Relaxed surfaces of LiV3Se4 (P-43m)

Miller indices refer to the conventional cell with roughly a = 5.8 Å. A slab's termination, or an adsorbate's site, needn't be the most stable one. Unless it was free, the lattice is the bulk crystal's, which may come from another functional.

A (110) slab (3 Li, 12 Se and 9 V atoms, net moment 24 μB), relaxed in r2SCAN with the first 12 atoms held:
24
Lattice="5.742 0 0 0 8.1205 0 0 0 26.7407" pbc="T T F"
Se 1.443 0 11.329
V 2.871 2.03 11.34
V 2.871 6.09 11.34
Se 1.443 4.06 11.351
Li 0 0 13.37
Se 4.299 2.041 13.37
V 0 4.06 13.37
Se 4.299 6.079 13.37
Se 1.443 0 15.412
V 2.871 2.03 15.4
Se 1.443 4.06 15.389
V 2.871 6.09 15.4
Se 1.098 8.119 7.336
V 2.698 0 9.029
Se 4.117 1.991 9.2
Se 4.116 6.128 9.2
V 5.577 8.12 9.329
Li 5.54 4.06 9.469
Li 5.54 4.06 17.271
V 5.577 8.12 17.412
Se 4.117 1.991 17.54
Se 4.116 6.128 17.541
V 2.698 0 17.712
Se 1.098 8.119 19.405

A (110) slab (3 Li, 12 Se and 9 V atoms, net moment 24 μB), relaxed in r2SCAN with the first 8 atoms held:
24
Lattice="5.742 0 0 0 8.1205 0 0 0 24.7216" pbc="T T F"
V 0 0 11.34
Se 4.299 2.019 11.34
Li 0 4.06 11.34
Se 4.299 6.101 11.34
Se 1.443 0 13.359
V 2.871 2.03 13.37
Se 1.443 4.06 13.381
V 2.871 6.09 13.37
Se 4.081 2.061 7.214
Se 4.081 6.059 7.214
Li 5.464 0 7.444
V 5.006 4.06 8.139
Se 1.4 0 9.29
V 2.873 2.015 9.304
Se 1.47 4.06 9.302
V 2.873 6.105 9.304
Se 4.35 2.029 15.348
Se 4.35 6.091 15.348
V 0.02 4.06 15.424
Li 0.027 0 15.524
V 2.16 2.041 16.457
V 2.16 6.08 16.457
Se 1.294 4.06 17.527
Se 1.57 0 17.555

A (100) slab (2 Li, 8 Se and 6 V atoms, net moment 16 μB), relaxed in r2SCAN with the first 6 atoms held:
16
Lattice="5.742 0 0 0 5.742 0 0 0 26.0441" pbc="T T F"
Se 4.299 1.443 11.579
Se 1.443 4.299 11.579
Li 0 0 13.022
V 2.871 2.871 13.022
Se 1.443 1.443 14.465
Se 4.299 4.299 14.465
Li 0 0 7.918
Se 1.556 1.556 8.785
Se 4.186 4.186 8.785
V 2.871 0 10.148
V 0 2.871 10.148
V 2.871 0 15.963
V 0 2.871 15.963
V 2.871 2.871 16.084
Se 4.326 1.416 17.355
Se 1.416 4.326 17.355

A (311) slab (6 Li, 24 Se and 18 V atoms, net moment 42 μB), relaxed in r2SCAN with the first 20 atoms held:
48
Lattice="8.1205 0 0 4.0602 13.4663 0 0 0 26.679" pbc="T T F"
Se 2.041 1.833 11.168
Se 6.079 1.833 11.168
Se 4.06 8.583 11.178
Se 8.12 8.563 11.187
V 4.06 2.448 12.474
Li 8.12 2.448 12.474
V 6.09 9.182 12.474
V 10.151 9.182 12.474
Se 4.06 4.89 12.918
Se 8.12 4.91 12.909
Se 6.079 11.627 12.9
Se 10.162 11.627 12.9
V 2.03 5.509 14.205
V 6.09 5.509 14.205
V 4.06 12.242 14.205
Li 8.12 12.242 14.205
Se 4.06 1.238 14.64
Se 8.12 1.218 14.65
Se 6.101 7.954 14.631
Se 10.14 7.954 14.631
Se 8.12 2.825 7.835
Li 8.12 0.432 7.894
Se 4.06 2.824 7.915
V 2.038 3.244 9.101
V 6.082 3.244 9.101
Li 8.12 10.001 9.218
Se 1.935 5.626 9.437
Se 6.186 5.626 9.437
Se 8.12 12.403 9.409
Se 4.06 12.165 9.55
Li 4.06 6.207 10.568
V 6.097 12.86 10.72
V 10.144 12.86 10.72
V 8.12 6.087 10.76
V 8.12 9.338 14.925
V 4.06 3.722 15.216
Li 4.06 8.662 15.821
V 1.981 1.826 15.986
V 6.139 1.826 15.986
Se 1.998 4.279 16.353
Se 6.122 4.279 16.353
Se 4.06 11.101 16.407
V 6.334 12.176 16.55
V 9.907 12.176 16.55
V 8.12 0.118 16.931
Se 8.12 10.567 17.025
Se 2.076 0.627 18.09
Se 6.044 0.627 18.09

A (310) slab (6 Li, 24 Se and 18 V atoms, net moment 42 μB), relaxed in r2SCAN with the first 20 atoms held:
48
Lattice="5.742 0 0 0 18.1579 0 0 0 27.2656" pbc="T T F"
Li 0 1.816 11.819
Se 1.443 6.35 11.829
V 0 10.895 11.819
Se 1.443 15.439 11.81
Se 4.299 3.641 12.732
V 2.871 8.171 12.727
Se 4.299 12.701 12.722
V 2.871 17.25 12.727
Se 1.443 0.903 13.645
V 0 5.447 13.635
Se 1.443 9.992 13.625
Li 0 14.526 13.635
V 2.871 2.724 14.543
Se 4.299 7.253 14.538
V 2.871 11.803 14.543
Se 4.299 16.352 14.548
Se 1.443 4.544 15.441
V 0 0 15.451
Li 0 9.079 15.451
Se 1.443 13.614 15.461
Se 1.374 17.036 8.067
Li 1.068 14.175 8.501
Se 4.343 14.664 9.015
V 1.993 0.668 9.706
Se 1.139 2.931 9.756
V 2.792 16.339 9.906
Se 1.397 11.945 9.963
V 0.028 16.494 10.049
Se 4.157 0.085 10.849
V 2.947 13.709 10.839
Li 4.853 6.558 10.853
Se 4.304 9.062 10.867
V 2.849 10.889 11.617
V 2.03 3.938 11.75
Se 4.27 1.732 16.267
V 2.834 15.464 16.346
V 2.841 6.403 16.361
Se 4.245 10.885 16.402
Li 5.456 3.748 17.125
Se 1.372 17.152 17.119
V 5.646 12.773 17.229
Se 1.422 8.212 17.292
Se 4.292 14.557 17.978
Se 4.095 5.558 18.233
V 4.879 7.817 18.238
V 2.696 10.134 18.205
Se 1.229 11.873 18.932
Se 4.043 9.251 19.916
